Relaxed structures from a DFT study of Pt on Zn's site in ZnO (P63mc)

They can include metastable forms, forms that only their symmetry keeps from distorting, and reference structures, such as a clean host or a free molecule. Many lattices were held, and may come from another functional. Learned potentials proposed many of the starting structures, and made any amorphous part.

A supercell with the defect (70 O, 1 Pt and 69 Zn atoms, charge +1, net moment 1 μB), relaxed in HSE06:
140
Lattice="0 11.2078 -5.2115 8.0885 -8.4059 -5.2115 -8.0885 -8.4059 -5.2115" pbc="T T T"
O -0.12 -9.052 -13.574
O 0.008 -3.721 -13.648
Zn -1.633 -4.602 -13.019
Zn 1.633 -4.617 -12.998
Zn -3.232 -1.858 -13.018
Zn 0.015 -1.85 -13.041
Zn 3.226 -1.851 -13.041
Zn -0.016 -7.237 -12.939
O 1.52 -10.333 -11.293
O -3.214 -7.477 -11.061
O -0.015 -1.866 -11.059
O 3.215 -1.864 -11.059
O -1.633 0.916 -11.063
O 1.61 0.931 -11.078
O 4.848 0.944 -11.077
O 0 -13.094 -11.046
O -1.636 -10.277 -11.048
O 3.214 -7.471 -11.027
O 0.008 -7.421 -10.987
O -1.608 -4.651 -11.041
O 1.629 -4.653 -11.023
O -3.292 -1.873 -11.04
O -4.888 0.893 -11.034
Zn 1.631 -12.164 -10.485
Zn -0.013 -9.322 -10.492
Zn 0.009 -14.956 -10.411
Zn -1.6 -12.142 -10.422
Zn -1.634 -6.514 -10.396
Zn 1.631 -6.505 -10.368
Zn -3.23 -3.742 -10.409
Zn 0.011 -3.725 -10.403
Zn 3.25 -3.722 -10.408
Zn -1.639 -0.949 -10.432
Zn 1.6 -0.931 -10.432
Zn 4.817 -0.918 -10.443
Zn -3.25 1.836 -10.414
Zn -0.015 1.84 -10.431
Zn -6.481 1.881 -10.408
Zn 3.227 1.854 -10.436
Zn 6.441 1.903 -10.426
Zn -4.858 -0.933 -10.346
O 1.621 -12.129 -8.5
O 0.007 -9.352 -8.505
O 3.206 -9.352 -8.542
O -4.805 -6.616 -8.451
O -1.626 -0.948 -8.454
O 1.613 -0.93 -8.454
O 4.846 -0.917 -8.464
O -0.01 1.852 -8.454
O 3.227 1.86 -8.461
O 6.429 1.951 -8.452
O 1.615 4.637 -8.455
O 4.833 4.7 -8.462
O -1.62 -12.151 -8.444
O -3.234 -9.378 -8.44
O -1.61 -6.552 -8.423
O 1.632 -6.524 -8.392
O 4.866 -6.527 -8.449
O -6.277 -3.978 -8.369
O -3.17 -3.757 -8.44
O 0.042 -3.736 -8.417
O 3.262 -3.728 -8.421
O 6.536 -3.706 -8.437
O -4.805 -0.903 -8.363
O -6.456 1.932 -8.437
O -3.245 1.868 -8.438
O -4.832 4.681 -8.419
O -1.609 4.668 -8.438
Pt -6.71 -2.005 -8.149
Zn 3.258 -7.499 -7.859
Zn -4.863 -10.264 -7.801
Zn -1.597 -10.284 -7.833
Zn 1.615 -10.274 -7.841
Zn 4.824 -10.254 -7.85
Zn -3.197 -7.528 -7.796
Zn 0.012 -7.497 -7.84
Zn -1.559 -4.689 -7.806
Zn 1.655 -4.66 -7.772
Zn 4.896 -4.659 -7.835
Zn -3.217 -1.906 -7.796
Zn 0 -1.857 -7.825
Zn 3.233 -1.848 -7.83
Zn 6.445 -1.834 -7.799
Zn -1.632 0.918 -7.83
Zn 1.615 0.933 -7.823
Zn 4.859 0.948 -7.827
Zn -4.876 0.972 -7.785
Zn -3.227 3.732 -7.801
Zn -0.015 3.706 -7.821
Zn 3.259 3.716 -7.839
Zn -1.635 6.525 -7.806
Zn -4.657 -4.802 -7.731
O -0.009 -7.5 -5.853
O 3.252 -7.49 -5.869
O 4.871 -4.663 -5.855
O -1.634 0.925 -5.853
O 3.268 3.706 -5.864
O -0.016 9.383 -5.856
O -6.462 -7.472 -5.842
O -3.232 -7.505 -5.822
O 6.474 -7.451 -5.849
O -4.813 -4.704 -5.783
O -1.613 -4.69 -5.826
O 1.625 -4.672 -5.753
O -3.256 -1.891 -5.828
O -0.015 -1.854 -5.84
O 3.231 -1.85 -5.848
O 1.621 0.935 -5.845
O -3.222 3.741 -5.819
O 0 3.711 -5.842
O -1.637 6.543 -5.829
Zn 1.621 -6.603 -5.277
Zn 3.288 -3.704 -5.255
Zn -4.923 -0.972 -5.334
Zn -4.843 -6.574 -5.176
Zn -1.618 -6.562 -5.208
Zn 4.853 -6.53 -5.232
Zn -3.217 -3.744 -5.176
Zn -0.035 -3.709 -5.246
Zn -1.649 -0.932 -5.217
Zn 1.61 -0.929 -5.215
Zn 4.85 -0.927 -5.203
Zn -0.015 1.831 -5.22
Zn 3.254 1.833 -5.211
Zn -3.242 1.863 -5.214
Zn 1.645 4.487 -5.18
Zn -1.601 4.672 -5.206
Zn -0.146 7.588 -5.174
O 1.479 6.459 -4.981
O -3.228 -3.729 -3.209
O -0.017 -3.726 -3.22
O 3.236 -3.729 -3.233
O -1.633 -0.927 -3.243
O 1.615 -0.943 -3.238
O 0.012 1.851 -3.245
Zn 1.61 -4.686 -3.053
Zn -0.015 -1.837 -2.618
Zn -1.613 0.936 -2.611
Zn 1.634 0.929 -2.607
Zn 0.027 3.695 -2.583

A supercell with the defect (70 O, 1 Pt and 69 Zn atoms, charge +1, net moment 3 μB), relaxed in HSE06:
140
Lattice="0 11.2078 -5.2115 8.0885 -8.4059 -5.2115 -8.0885 -8.4059 -5.2115" pbc="T T T"
O -0.08 -9.291 -13.689
O 0.001 -3.735 -13.66
Zn -0.015 -7.402 -13.015
Zn -1.621 -4.657 -13.03
Zn 1.618 -4.658 -13.03
Zn -3.226 -1.868 -13.04
Zn 0 -1.871 -13.021
Zn 3.236 -1.871 -13.021
O 0.001 -13.074 -11.057
O -1.612 -10.275 -11.054
O -3.226 -7.477 -11.054
O 0.004 -7.473 -11.052
O 3.231 -7.473 -11.053
O -1.611 -4.672 -11.052
O 1.618 -4.676 -11.055
O -3.223 -1.872 -11.055
O -4.851 0.95 -11.058
O 1.618 -10.274 -10.995
O 0.004 -1.872 -11.048
O 3.231 -1.872 -11.048
O -1.617 0.933 -11.047
O 1.618 0.933 -11.046
O 4.852 0.934 -11.047
Zn -4.827 -0.917 -10.5
Zn -0.004 -14.95 -10.424
Zn 1.618 -12.19 -10.394
Zn -1.62 -12.144 -10.417
Zn -0.04 -9.315 -10.39
Zn -1.621 -6.533 -10.42
Zn 1.618 -6.532 -10.409
Zn -3.226 -3.74 -10.432
Zn 0.005 -3.738 -10.421
Zn 3.23 -3.737 -10.421
Zn -1.605 -0.933 -10.427
Zn 1.618 -0.934 -10.421
Zn 4.84 -0.933 -10.427
Zn -6.471 1.879 -10.435
Zn -3.227 1.878 -10.431
Zn 0.002 1.869 -10.423
Zn 3.233 1.869 -10.423
Zn 6.462 1.878 -10.431
O -4.848 -6.556 -8.455
O -6.471 -3.833 -8.48
O -4.772 -0.885 -8.479
O -6.471 1.868 -8.451
O -3.225 1.88 -8.451
O 6.46 1.88 -8.451
O -1.61 -12.141 -8.445
O 1.618 -12.141 -8.438
O -3.227 -9.346 -8.449
O 0.002 -9.337 -8.434
O 3.233 -9.337 -8.434
O -1.613 -6.539 -8.444
O 1.618 -6.537 -8.438
O 4.849 -6.538 -8.445
O -3.236 -3.736 -8.448
O 0.003 -3.736 -8.443
O 3.233 -3.736 -8.443
O 6.471 -3.736 -8.448
O -1.603 -0.93 -8.448
O 1.618 -0.932 -8.444
O 4.839 -0.93 -8.448
O 0.001 1.868 -8.445
O 3.234 1.868 -8.445
O -4.854 4.671 -8.449
O -1.619 4.675 -8.449
O 1.618 4.673 -8.427
O 4.855 4.675 -8.449
Pt -6.47 -1.872 -7.872
Zn -4.851 -10.264 -7.832
Zn -1.616 -10.278 -7.81
Zn 1.618 -10.274 -7.806
Zn 4.851 -10.278 -7.81
Zn -3.224 -7.483 -7.822
Zn 0.003 -7.466 -7.803
Zn 3.232 -7.466 -7.804
Zn -4.801 -4.721 -7.808
Zn -1.605 -4.675 -7.816
Zn 1.618 -4.669 -7.807
Zn 4.84 -4.675 -7.816
Zn -3.17 -1.889 -7.805
Zn 0.013 -1.871 -7.815
Zn 3.223 -1.871 -7.816
Zn 6.405 -1.889 -7.805
Zn -1.612 0.938 -7.82
Zn 1.618 0.935 -7.822
Zn 4.847 0.938 -7.82
Zn -4.838 1.004 -7.804
Zn -3.232 3.749 -7.818
Zn -0.008 3.733 -7.832
Zn 3.244 3.733 -7.832
Zn -1.627 6.538 -7.828
Zn 1.618 6.541 -7.823
O -6.471 -7.464 -5.845
O -3.234 -7.466 -5.845
O 0.002 -7.469 -5.829
O 3.233 -7.469 -5.83
O 6.469 -7.466 -5.846
O -4.854 -4.668 -5.845
O -1.619 -4.665 -5.839
O 1.618 -4.67 -5.827
O 4.855 -4.665 -5.839
O -3.242 -1.87 -5.842
O -0.002 -1.871 -5.837
O 3.237 -1.871 -5.837
O -1.627 0.929 -5.843
O 1.618 0.933 -5.843
O -3.242 3.734 -5.84
O -0.013 3.728 -5.845
O 3.248 3.728 -5.845
O -1.63 6.534 -5.844
O 1.618 6.539 -5.809
O -0.002 9.355 -5.847
Zn 1.618 4.639 -5.292
Zn -0.027 7.489 -5.288
Zn -4.85 -6.545 -5.212
Zn -1.617 -6.534 -5.216
Zn 1.618 -6.536 -5.2
Zn 4.852 -6.534 -5.216
Zn -3.233 -3.738 -5.205
Zn 0 -3.737 -5.205
Zn 3.235 -3.737 -5.205
Zn -4.813 -0.909 -5.179
Zn -1.613 -0.935 -5.213
Zn 1.618 -0.935 -5.22
Zn 4.848 -0.935 -5.213
Zn -3.233 1.873 -5.208
Zn -0.004 1.855 -5.225
Zn 3.24 1.855 -5.225
Zn -1.627 4.666 -5.221
O -3.243 -3.735 -3.233
O -0.001 -3.735 -3.219
O 3.236 -3.735 -3.22
O -1.627 -0.94 -3.238
O 1.618 -0.935 -3.24
O -0.006 1.849 -3.244
Zn -0.002 -1.858 -2.621
Zn -1.629 0.922 -2.611
Zn 1.618 0.927 -2.612
Zn -0.053 3.685 -2.597
